Relaxed structures from a DFT study of these cases:
- WF6 adsorbed on a full inhibitor layer of aniline (bound by aniline + OH* → C6H6N* + H2O; 4.5 per nm²) on amorphous Al2O3 with 7.2 OH per nm²
- the reaction [C6H6N]* + WF6 → F* + [C6H6N]WF5 at a full inhibitor layer of aniline (bound by aniline + OH* → C6H6N* + H2O; 4.5 per nm²) on amorphous Al2O3 with 7.2 OH per nm²
- the reaction WF6 → WF5* + F* at a full inhibitor layer of aniline (bound by aniline + OH* → C6H6N* + H2O; 4.5 per nm²) on amorphous Al2O3 with 7.2 OH per nm²
- the reaction O-H* + WF6 → O-WF5* + HF at a full inhibitor layer of aniline (bound by aniline + OH* → C6H6N* + H2O; 4.5 per nm²) on amorphous Al2O3 with 7.2 OH per nm²
- WF6 adsorbed on a full inhibitor layer of aniline (bound by aniline + OH* → C6H6N* + H2O; 4.5 per nm²), less one molecule per cell, on amorphous Al2O3 with 7.2 OH per nm²
- the reaction [C6H6N]* + WF6 → F* + [C6H6N]WF5 at a full inhibitor layer of aniline (bound by aniline + OH* → C6H6N* + H2O; 4.5 per nm²), less one molecule per cell, on amorphous Al2O3 with 7.2 OH per nm²
- the reaction O-H* + WF6 → O-WF5* + HF at a full inhibitor layer of aniline (bound by aniline + OH* → C6H6N* + H2O; 4.5 per nm²), less one molecule per cell, on amorphous Al2O3 with 7.2 OH per nm²
- the reaction WF6 → WF5* + F* at a full inhibitor layer of aniline (bound by aniline + OH* → C6H6N* + H2O; 4.5 per nm²), less one molecule per cell, on amorphous Al2O3 with 7.2 OH per nm²

They can include metastable forms and reference structures, such as a clean host or a free molecule. Learned potentials proposed many of the starting structures, and made any amorphous part.

A slab (Al36C24F5H33N4O57W), relaxed in r2SCAN+rVV10 with the first 52 atoms held:
160
Lattice="10.3634 0 0 -0.0736 10.699 0 0 0 32.5" pbc="T T F"
H 0.559 4.656 6
H 9.607 0.713 6.199
H 5.632 10.403 6.731
O 0.467 5.129 6.829
O 9.748 10.666 6.761
H 9.216 6.821 7.071
O 5.081 10.394 7.52
H 5.85 3.325 7.611
H 1.074 0.032 7.696
O 8.667 6.339 7.703
O 9.895 2.857 7.856
O 7.309 9.059 7.923
O 7.394 1.112 8.008
O 5.21 2.731 8.013
O 2.407 3.369 8.13
Al 9.449 4.684 8.081
Al 1.776 5.05 8.104
O 2.843 6.349 8.106
Al 8.641 10.293 8.097
O 1.708 0.529 8.281
Al 1.059 2.227 8.485
Al 5.694 1.061 8.626
O 7.882 4.029 8.639
O 9.609 8.793 8.656
Al 8.473 2.212 8.85
Al 5.698 9.097 8.78
Al 8.071 7.672 8.858
O 3.776 9.044 9.201
Al 3.864 3.176 9.336
O 0.419 4.942 9.326
O 9.387 0.712 9.424
Al 3.141 7.388 9.432
O 4.031 1.361 9.509
O 6.329 7.542 9.528
Al 2.936 10.63 9.5
O 5.972 10.427 9.972
Al 6.879 4.149 10.114
O 0.801 2.328 10.245
O 5.134 4.168 10.174
Al 10.305 8.272 10.16
O 1.593 7.613 10.329
O 9.011 7.104 10.36
O 7.605 2.534 10.503
O 2.728 4.054 10.619
Al 0.226 0.58 10.739
O 4.096 6.629 10.674
Al 0.954 4.024 10.781
O 1.936 10.629 10.955
O 7.274 5.504 11.122
Al 5.875 6.843 11.183
O 9.971 9.604 11.252
Al 4.009 4.947 11.604
Al 5.873 10.13 11.636
Al 8.91 5.956 11.718
O 9.927 4.436 11.813
Al 8.037 1.798 12.078
Al 1.971 7.238 12.07
O 6.391 8.468 12.193
O 9.733 1.252 12.253
O 0.153 7.28 12.484
O 4.384 10.595 12.484
O 6.856 0.592 12.583
O 2.538 5.671 12.619
O 5.265 5.948 12.613
O 4.51 3.53 12.746
Al 2.554 10.394 12.675
O 2.738 8.568 12.94
Al 10.122 9.013 12.885
O 7.739 3.092 13.285
O 2.275 1.435 13.47
Al 9.535 4.118 13.599
O 8.55 5.76 13.558
O 0.892 10.14 13.556
Al 6.031 3.375 13.727
Al 0.343 1.104 13.816
Al 7.145 8.471 13.842
Al 3.505 2.605 13.851
Al 5.404 0.221 14.014
O 8.892 8.501 14.009
O 0.48 5.114 14.207
Al 5.202 6.162 14.319
O 10.224 2.702 14.414
Al 2.148 5.645 14.397
Al 10.05 6.723 14.36
O 5.119 1.916 14.5
O 6.572 7.161 14.816
O 1.32 7.287 14.764
Al 2.776 8.305 14.833
O 6.718 9.968 14.754
O 2.891 3.957 14.901
O 6.082 4.697 14.868
O 3.667 6.677 14.935
O 4.041 9.88 14.857
O 9.553 0.586 15.25
Al 7.592 5.679 15.329
H 2.485 3.694 15.742
H 6.72 1.759 15.843
Al 9.191 2.352 15.845
H 3.899 9.984 15.818
Al 8.044 10.486 15.807
O 8.627 4.136 15.875
O 9.198 6.5 15.947
H 1.669 1.992 16.056
H 1.915 10.043 16.406
N 7.463 1.474 16.486
N 2.33 9.121 16.497
H 8.513 8.135 16.631
F 0.814 5.066 16.697
H 5.734 9.057 16.847
H 3.868 1.211 16.923
H 5.591 3.303 16.978
C 1.863 1.955 17.124
F 7.26 5.795 17.075
N 8.404 9.064 17.095
W 9.444 5.128 17.427
H 2.997 6.708 17.375
N 9.97 2.781 17.509
H 9.332 9.18 17.523
C 3.073 1.478 17.61
C 1.969 8.57 17.705
C 6.993 1.887 17.78
C 6.009 2.867 17.88
C 6.065 9.029 17.879
C 0.842 2.33 18
C 2.423 7.292 18.085
H 9.283 2.636 18.249
C 7.417 8.96 18.178
F 9.308 6.733 18.367
H 0.912 10.314 18.407
F 8.264 4.348 18.63
H 4.087 9.104 18.695
C 1.239 9.308 18.66
H 8.35 0.63 18.882
C 7.573 1.383 18.943
F 0.208 4.848 18.925
C 5.143 9.037 18.919
C 3.271 1.339 18.977
C 5.616 3.337 19.123
H 4.867 4.118 19.18
H 4.207 0.948 19.352
C 1.057 2.208 19.377
C 2.209 6.813 19.364
C 7.855 8.853 19.488
H 2.57 5.825 19.623
H 8.914 8.767 19.695
C 2.258 1.707 19.854
C 1.056 8.825 19.95
H 0.27 2.512 20.057
C 7.162 1.845 20.187
C 5.569 8.948 20.237
C 6.186 2.828 20.283
C 1.536 7.575 20.318
C 6.925 8.84 20.518
H 0.542 9.445 20.678
H 2.405 1.598 20.922
H 4.839 8.949 21.037
H 7.617 1.434 21.08
H 5.879 3.201 21.252
H 1.38 7.194 21.319
H 7.268 8.747 21.542

A slab (Al36C24F6H34N4O57W), relaxed in r2SCAN+rVV10 with the first 52 atoms held:
162
Lattice="10.3634 0 0 -0.0736 10.699 0 0 0 32.5" pbc="T T F"
H 0.559 4.656 6
H 9.607 0.713 6.199
H 5.632 10.403 6.731
O 0.467 5.129 6.829
O 9.748 10.666 6.761
H 9.216 6.821 7.071
O 5.081 10.394 7.52
H 5.85 3.325 7.611
H 1.074 0.032 7.696
O 8.667 6.339 7.703
O 9.895 2.857 7.856
O 7.309 9.059 7.923
O 7.394 1.112 8.008
O 5.21 2.731 8.013
O 2.407 3.369 8.13
Al 9.449 4.684 8.081
Al 1.776 5.05 8.104
O 2.843 6.349 8.106
Al 8.641 10.293 8.097
O 1.708 0.529 8.281
Al 1.059 2.227 8.485
Al 5.694 1.061 8.626
O 7.882 4.029 8.639
O 9.609 8.793 8.656
Al 8.473 2.212 8.85
Al 5.698 9.097 8.78
Al 8.071 7.672 8.858
O 3.776 9.044 9.201
Al 3.864 3.176 9.336
O 0.419 4.942 9.326
O 9.387 0.712 9.424
Al 3.141 7.388 9.432
O 4.031 1.361 9.509
O 6.329 7.542 9.528
Al 2.936 10.63 9.5
O 5.972 10.427 9.972
Al 6.879 4.149 10.114
O 0.801 2.328 10.245
O 5.134 4.168 10.174
Al 10.305 8.272 10.16
O 1.593 7.613 10.329
O 9.011 7.104 10.36
O 7.605 2.534 10.503
O 2.728 4.054 10.619
Al 0.226 0.58 10.739
O 4.096 6.629 10.674
Al 0.954 4.024 10.781
O 1.936 10.629 10.955
O 7.274 5.504 11.122
Al 5.875 6.843 11.183
O 9.971 9.604 11.252
Al 4.009 4.947 11.604
Al 5.901 10.113 11.64
Al 8.885 5.933 11.691
O 10.06 4.564 11.945
Al 8.004 1.823 12.096
Al 2.023 7.354 12.074
O 9.733 1.33 12.228
O 6.387 8.448 12.211
O 4.419 10.557 12.5
O 6.915 0.523 12.597
O 2.487 5.732 12.559
O 5.249 5.944 12.618
O 0.316 7.462 12.687
Al 2.576 10.458 12.669
O 4.412 3.543 12.796
Al 10.134 9.159 12.911
O 2.286 1.516 13.09
O 7.565 3.144 13.139
O 2.758 8.611 13.076
O 8.644 5.939 13.505
O 0.899 10.27 13.581
Al 0.43 1.248 13.705
Al 5.947 3.389 13.709
Al 9.716 4.404 13.789
Al 7.115 8.542 13.893
Al 5.41 0.258 14.025
Al 3.445 2.493 13.96
O 8.86 8.619 13.965
O 0.403 2.991 14.21
Al 2.269 5.64 14.292
Al 5.168 6.187 14.321
O 5.131 1.93 14.491
Al 9.968 7.077 14.472
O 0.576 5.521 14.554
F 2.955 4.122 14.696
H 1.119 3.22 14.82
O 6.544 7.159 14.791
O 6.666 10.016 14.839
O 6.053 4.733 14.895
O 3.564 6.726 14.857
O 3.891 10.1 14.925
O 9.397 1.055 14.989
Al 2.898 8.46 14.998
Al 7.653 5.609 15.074
O 1.042 8.002 15.185
O 8.695 4.113 15.296
O 2.488 1.976 15.539
Al 8.111 0.052 15.765
H 3.867 10.418 15.849
H 6.741 2.085 15.927
O 8.901 6.643 15.924
Al 9.1 2.546 15.993
H 1.025 8.113 16.153
N 7.454 1.704 16.557
H 8.643 7.275 16.615
N 2.912 8.651 16.875
N 8.909 9.709 16.954
H 9.879 9.997 17.045
F 2.144 4.059 17.112
H 3.522 6.007 17.101
H 0.272 3.846 17.171
H 6.539 8.489 17.245
H 2.733 9.604 17.171
W 2.372 2.157 17.32
N 0.071 2.858 17.335
F 1.234 0.615 17.447
F 4.103 2.898 17.415
F 3.566 0.649 17.515
C 6.874 1.872 17.884
H 7.287 3.985 17.941
C 3.376 6.531 18.033
C 3.073 7.901 18.032
C 7.278 8.232 18
C 8.556 8.822 17.957
H 6.228 10.514 18.094
C 6.309 0.798 18.548
C 6.845 3.138 18.46
H 9.487 0.73 18.703
C 10.01 2.813 18.718
C 9.492 8.441 18.937
H 0.125 8.874 18.919
H 0.108 4.891 19.038
H 5.943 6.908 19.02
C 6.945 7.324 19
F 2.284 2.339 19.184
H 3.692 4.755 19.173
C 3.477 5.817 19.222
C 9.572 1.628 19.299
C 2.917 8.526 19.289
H 2.699 9.589 19.319
C 10.108 3.971 19.487
C 6.255 3.322 19.699
C 5.718 0.982 19.792
C 9.153 7.526 19.919
C 7.878 6.964 19.964
H 6.232 4.313 20.137
H 5.264 0.134 20.292
C 5.686 2.243 20.368
C 3.309 6.442 20.451
C 3.034 7.809 20.468
C 9.234 1.603 20.643
H 7.619 6.256 20.741
H 9.9 7.254 20.657
C 9.767 3.937 20.831
H 8.881 0.677 21.081
H 5.212 2.39 21.33
C 9.332 2.755 21.415
H 9.853 4.84 21.424
H 3.387 5.88 21.373
H 2.905 8.326 21.414
H 9.064 2.731 22.465

A slab (Al36C24F6H34N4O57W), relaxed in r2SCAN+rVV10 with the first 52 atoms held:
162
Lattice="10.3634 0 0 -0.0736 10.699 0 0 0 32.5" pbc="T T F"
H 0.559 4.656 6
H 9.607 0.713 6.199
H 5.632 10.403 6.731
O 0.467 5.129 6.829
O 9.748 10.666 6.761
H 9.216 6.821 7.071
O 5.081 10.394 7.52
H 5.85 3.325 7.611
H 1.074 0.032 7.696
O 8.667 6.339 7.703
O 9.895 2.857 7.856
O 7.309 9.059 7.923
O 7.394 1.112 8.008
O 5.21 2.731 8.013
O 2.407 3.369 8.13
Al 9.449 4.684 8.081
Al 1.776 5.05 8.104
O 2.843 6.349 8.106
Al 8.641 10.293 8.097
O 1.708 0.529 8.281
Al 1.059 2.227 8.485
Al 5.694 1.061 8.626
O 7.882 4.029 8.639
O 9.609 8.793 8.656
Al 8.473 2.212 8.85
Al 5.698 9.097 8.78
Al 8.071 7.672 8.858
O 3.776 9.044 9.201
Al 3.864 3.176 9.336
O 0.419 4.942 9.326
O 9.387 0.712 9.424
Al 3.141 7.388 9.432
O 4.031 1.361 9.509
O 6.329 7.542 9.528
Al 2.936 10.63 9.5
O 5.972 10.427 9.972
Al 6.879 4.149 10.114
O 0.801 2.328 10.245
O 5.134 4.168 10.174
Al 10.305 8.272 10.16
O 1.593 7.613 10.329
O 9.011 7.104 10.36
O 7.605 2.534 10.503
O 2.728 4.054 10.619
Al 0.226 0.58 10.739
O 4.096 6.629 10.674
Al 0.954 4.024 10.781
O 1.936 10.629 10.955
O 7.274 5.504 11.122
Al 5.875 6.843 11.183
O 9.971 9.604 11.252
Al 4.009 4.947 11.604
Al 5.877 10.119 11.646
Al 8.891 5.926 11.694
O 10.041 4.521 11.937
Al 8.021 1.802 12.085
Al 1.991 7.268 12.086
O 9.751 1.312 12.248
O 6.363 8.455 12.21
O 4.383 10.537 12.523
O 6.895 0.539 12.579
O 2.481 5.65 12.556
O 5.24 5.948 12.613
O 0.268 7.428 12.647
O 4.527 3.532 12.72
Al 2.54 10.378 12.697
Al 10.086 9.125 12.889
O 2.718 8.536 13.08
O 7.65 3.11 13.179
O 2.308 1.394 13.35
O 8.596 5.908 13.488
O 0.861 10.205 13.576
Al 6.016 3.355 13.722
Al 0.391 1.188 13.771
Al 3.511 2.563 13.791
Al 9.656 4.336 13.79
Al 7.079 8.53 13.896
O 8.824 8.604 13.945
Al 5.358 0.21 14.065
Al 2.256 5.357 14.307
Al 5.132 6.137 14.317
O 0.308 2.904 14.406
Al 9.958 7.023 14.416
O 5.102 1.91 14.484
O 0.532 5.491 14.451
H 1.276 3.266 14.631
O 2.638 3.729 14.719
O 3.496 6.557 14.845
O 6.484 7.151 14.789
O 6.663 10.025 14.836
O 6.055 4.705 14.887
O 3.957 9.895 14.945
Al 2.855 8.289 14.968
O 9.422 0.955 15.064
Al 7.641 5.631 15.09
O 1.007 7.955 15.229
O 8.663 4.14 15.334
Al 8.109 -0.001 15.808
H 6.785 2.046 15.91
Al 9.199 2.576 15.947
O 8.855 6.74 15.87
H 4.018 9.884 15.924
H 0.977 7.708 16.171
H 1.968 2.349 16.327
H 8.631 7.563 16.35
N 7.488 1.687 16.558
H 5.242 6.948 16.784
N 3.035 8.454 16.868
H 3.875 0.982 17.031
F 1.153 4.666 16.952
N 8.712 9.458 16.97
H 9.727 9.466 16.999
H 5.265 3.064 17.127
C 1.887 1.734 17.212
H 2.364 9.095 17.284
C 2.972 0.981 17.629
H 6.135 9.317 17.625
N 10.071 2.744 17.671
C 4.667 6.833 17.694
C 6.922 1.905 17.864
F 0.305 6.622 17.853
C 3.512 7.611 17.868
C 0.754 1.829 18.019
C 5.745 2.636 18.002
F 8.801 5.002 17.995
C 8.193 9.111 18.23
H 9.308 2.568 18.329
C 6.814 9.104 18.449
W 0.205 4.865 18.563
H 6.081 5.48 18.557
C 5.163 6.037 18.713
C 2.944 0.296 18.838
H 8.424 0.772 18.899
C 7.54 1.388 18.999
C 2.882 7.544 19.124
H 10.112 8.769 19.133
C 0.713 1.127 19.224
F 1.757 4.073 19.194
H 3.732 10.428 19.165
C 5.172 2.805 19.256
H 4.237 3.342 19.34
H 1.976 8.116 19.287
C 9.041 8.792 19.297
C 1.801 0.362 19.624
C 6.303 8.83 19.708
H 10.221 1.228 19.88
F 9.726 3.831 19.907
C 4.529 5.986 19.949
H 5.23 8.815 19.855
F 0.361 5.944 20.069
C 3.385 6.75 20.144
C 6.986 1.593 20.255
C 5.794 2.292 20.388
C 8.522 8.507 20.551
H 1.688 10.533 20.57
H 4.93 5.373 20.746
C 7.149 8.538 20.769
H 7.478 1.173 21.124
H 2.865 6.721 21.094
H 5.345 2.431 21.364
H 9.199 8.247 21.356
H 6.74 8.311 21.746

A slab (Al36C18FH28N3O57), relaxed in r2SCAN+rVV10 with the first 52 atoms held:
143
Lattice="10.3634 0 0 -0.0736 10.699 0 0 0 32.5" pbc="T T F"
H 0.559 4.656 6
H 9.607 0.713 6.199
H 5.632 10.403 6.731
O 0.467 5.129 6.829
O 9.748 10.666 6.761
H 9.216 6.821 7.071
O 5.081 10.394 7.52
H 5.85 3.325 7.611
H 1.074 0.032 7.696
O 8.667 6.339 7.703
O 9.895 2.857 7.856
O 7.309 9.059 7.923
O 7.394 1.112 8.008
O 5.21 2.731 8.013
O 2.407 3.369 8.13
Al 9.449 4.684 8.081
Al 1.776 5.05 8.104
O 2.843 6.349 8.106
Al 8.641 10.293 8.097
O 1.708 0.529 8.281
Al 1.059 2.227 8.485
Al 5.694 1.061 8.626
O 7.882 4.029 8.639
O 9.609 8.793 8.656
Al 8.473 2.212 8.85
Al 5.698 9.097 8.78
Al 8.071 7.672 8.858
O 3.776 9.044 9.201
Al 3.864 3.176 9.336
O 0.419 4.942 9.326
O 9.387 0.712 9.424
Al 3.141 7.388 9.432
O 4.031 1.361 9.509
O 6.329 7.542 9.528
Al 2.936 10.63 9.5
O 5.972 10.427 9.972
Al 6.879 4.149 10.114
O 0.801 2.328 10.245
O 5.134 4.168 10.174
Al 10.305 8.272 10.16
O 1.593 7.613 10.329
O 9.011 7.104 10.36
O 7.605 2.534 10.503
O 2.728 4.054 10.619
Al 0.226 0.58 10.739
O 4.096 6.629 10.674
Al 0.954 4.024 10.781
O 1.936 10.629 10.955
O 7.274 5.504 11.122
Al 5.875 6.843 11.183
O 9.971 9.604 11.252
Al 4.009 4.947 11.604
Al 5.871 10.105 11.634
Al 8.896 5.929 11.7
O 10.053 4.534 11.945
Al 8.011 1.808 12.086
Al 2 7.277 12.09
O 9.738 1.321 12.223
O 6.369 8.451 12.204
O 4.38 10.542 12.499
O 6.868 0.546 12.574
O 2.497 5.661 12.574
O 5.238 5.964 12.627
O 0.274 7.411 12.642
O 4.504 3.549 12.741
Al 2.544 10.398 12.68
Al 10.102 9.111 12.893
O 2.718 8.558 13.085
O 7.623 3.114 13.17
O 2.327 1.401 13.365
O 8.613 5.905 13.503
O 0.864 10.226 13.542
Al 0.384 1.2 13.738
Al 6.002 3.374 13.729
Al 3.505 2.582 13.839
Al 9.685 4.346 13.807
Al 7.086 8.515 13.888
O 8.831 8.579 13.94
Al 5.415 0.24 14.001
O 0.325 2.91 14.34
Al 2.283 5.364 14.319
Al 5.132 6.165 14.336
Al 9.959 7.013 14.429
O 5.111 1.915 14.482
O 0.558 5.493 14.505
H 1.255 3.248 14.663
O 2.662 3.751 14.794
O 6.505 7.151 14.811
O 6.687 10.019 14.801
O 6.046 4.719 14.9
O 3.496 6.602 14.888
O 4.077 9.854 14.932
O 9.394 0.944 14.977
Al 2.835 8.353 14.978
Al 7.646 5.618 15.102
O 0.973 8.008 15.158
O 8.661 4.122 15.331
Al 8.049 10.69 15.759
Al 9.159 2.532 15.92
O 8.887 6.694 15.919
H 4.338 9.849 15.864
H 6.731 2.02 15.956
H 0.824 8.13 16.106
H 8.632 7.51 16.384
N 7.487 1.656 16.536
H 1.971 6.135 16.885
N 2.872 8.69 16.852
N 8.673 9.498 16.987
H 6.057 8.962 17.07
H 4.97 2.145 17.249
F 10.227 2.536 17.196
H 3.025 9.647 17.152
H 9.645 9.634 17.246
C 1.909 6.658 17.831
C 6.961 1.623 17.873
C 2.358 7.988 17.935
C 6.601 8.643 17.953
C 7.981 8.871 18.036
C 5.604 1.865 18.086
H 8.842 1.144 18.787
H 1.065 4.956 18.802
C 7.784 1.305 18.95
C 1.408 5.976 18.933
H 4.86 7.823 18.886
C 5.928 7.987 18.975
C 8.666 8.406 19.164
C 2.27 8.593 19.205
H 9.741 8.551 19.232
H 2.621 9.616 19.322
C 5.069 1.762 19.364
H 4.016 1.964 19.518
C 6.615 7.538 20.097
C 7.237 1.189 20.22
C 1.347 6.585 20.18
C 7.987 7.749 20.178
C 1.789 7.899 20.303
C 5.882 1.41 20.435
H 6.088 7.021 20.89
H 7.881 0.921 21.05
H 0.962 6.047 21.037
H 8.544 7.393 21.038
H 1.756 8.396 21.267
H 5.464 1.316 21.429
